Relaxed structures from a DFT study of CoCp2 adsorbed on TiN(111), with a full layer of NH in the places of the next N

They can include metastable forms and reference structures, such as a clean host or a free molecule. Learned potentials proposed many of the starting structures, and made any amorphous part.

A slab (C10CoH22N48O12Ti48, net moment 1 μB), relaxed in vdW-DF2 with the first 48 atoms held:
141
Lattice="10.6041 0 0 -5.3021 9.1834 0 0 0 31.7688" pbc="T T F"
O 1.768 0 5.124
O 7.069 0 5.124
O -0.883 1.531 5.124
O 4.418 1.531 5.124
O 1.768 3.061 5.124
O 7.069 3.061 5.124
O -0.883 4.592 5.124
O 4.418 4.592 5.124
O -3.535 6.122 5.124
O 1.768 6.122 5.124
O -0.883 7.653 5.124
O 4.418 7.653 5.124
Ti 3.534 0 6.098
Ti 8.837 0 6.098
Ti 0.883 1.531 6.098
Ti 6.186 1.531 6.098
Ti -1.768 3.061 6.098
Ti 3.534 3.061 6.098
Ti 0.883 4.592 6.098
Ti 6.186 4.592 6.098
Ti -1.768 6.122 6.098
Ti 3.534 6.122 6.098
Ti -4.418 7.653 6.098
Ti 0.883 7.653 6.098
N 0 0 7.348
N 5.302 0 7.348
N 2.651 1.531 7.348
N 7.953 1.531 7.348
N 0 3.061 7.348
N 5.302 3.061 7.348
N -2.651 4.592 7.348
N 2.651 4.592 7.348
N 0 6.122 7.348
N 5.302 6.122 7.348
N -2.651 7.653 7.348
N 2.651 7.653 7.348
Ti 1.768 0 8.597
Ti 7.069 0 8.597
Ti -0.883 1.531 8.597
Ti 4.418 1.531 8.597
Ti 1.768 3.061 8.597
Ti 7.069 3.061 8.597
Ti -0.883 4.592 8.597
Ti 4.418 4.592 8.597
Ti -3.535 6.122 8.597
Ti 1.768 6.122 8.597
Ti -0.883 7.653 8.597
Ti 4.418 7.653 8.597
N 3.535 0.001 9.849
N 8.836 0 9.848
N 0.884 1.531 9.848
N 6.186 1.53 9.848
N -1.767 3.061 9.847
N 3.534 3.061 9.848
N 0.884 4.592 9.848
N 6.186 4.592 9.846
N -1.766 6.123 9.847
N 3.534 6.123 9.847
N -4.418 7.654 9.847
N 0.883 7.654 9.848
Ti 0.001 0.002 11.103
Ti 5.305 0.002 11.108
Ti 2.65 1.534 11.108
Ti 7.955 1.532 11.103
Ti 0.001 3.062 11.104
Ti 5.303 3.063 11.102
Ti -2.649 4.591 11.098
Ti 2.652 4.595 11.102
Ti 0 6.124 11.103
Ti 5.3 6.124 11.097
Ti -2.651 7.653 11.102
Ti 2.652 7.654 11.104
N 1.767 0.001 12.348
N 7.069 0.001 12.349
N -0.883 1.531 12.347
N 4.419 1.531 12.349
N 1.768 3.061 12.349
N 7.071 3.061 12.344
N -0.884 4.591 12.344
N 4.417 4.593 12.343
N -3.535 6.122 12.338
N 1.768 6.123 12.347
N -0.883 7.653 12.348
N 4.418 7.653 12.344
Ti 3.534 -0.001 13.621
Ti 8.831 0.005 13.61
Ti 0.882 1.532 13.625
Ti 6.185 1.536 13.62
Ti -1.767 3.067 13.615
Ti 3.54 3.064 13.617
Ti 0.891 4.589 13.61
Ti 6.192 4.602 13.601
Ti -1.761 6.123 13.61
Ti 3.54 6.126 13.616
Ti -4.421 7.659 13.607
Ti 0.885 7.652 13.622
N 5.301 0 14.697
N 2.652 1.53 14.697
N 7.952 1.533 14.698
N -0.001 3.062 14.698
N 5.305 3.067 14.685
N -2.652 4.595 14.693
N 2.654 4.592 14.698
N 0 6.12 14.697
N 5.305 6.123 14.693
N -2.655 7.647 14.682
N 2.652 7.652 14.698
N 5.3 9.182 14.697
H 5.285 0.001 15.716
H 2.671 1.532 15.717
H 7.978 1.536 15.718
H -0.008 3.064 15.718
H 5.339 3.132 15.7
H 2.644 4.61 15.718
H 7.94 4.594 15.713
H 0.002 6.081 15.716
H 5.313 6.115 15.713
H -2.701 7.577 15.696
H 2.656 7.647 15.717
H 5.267 9.159 15.716
H 6.028 1.595 17.228
H -3.387 9.122 17.229
H 3.736 3.022 17.326
H -1.087 7.707 17.255
C 5.512 1.919 18.119
C -1.649 8.031 18.117
C -2.86 8.771 18.102
C 4.311 2.671 18.17
Co 3.988 0.74 19.125
C 5.91 1.627 19.478
C -1.281 7.808 19.499
C -3.226 9.031 19.474
C 3.956 2.834 19.561
H 1.207 0.401 19.795
H 6.786 1.067 19.766
H -0.406 7.272 19.833
H 3.086 3.356 19.927
C -2.288 8.373 20.332
C 4.983 2.25 20.365
H 5.009 2.218 21.442
H -2.3 8.373 21.409
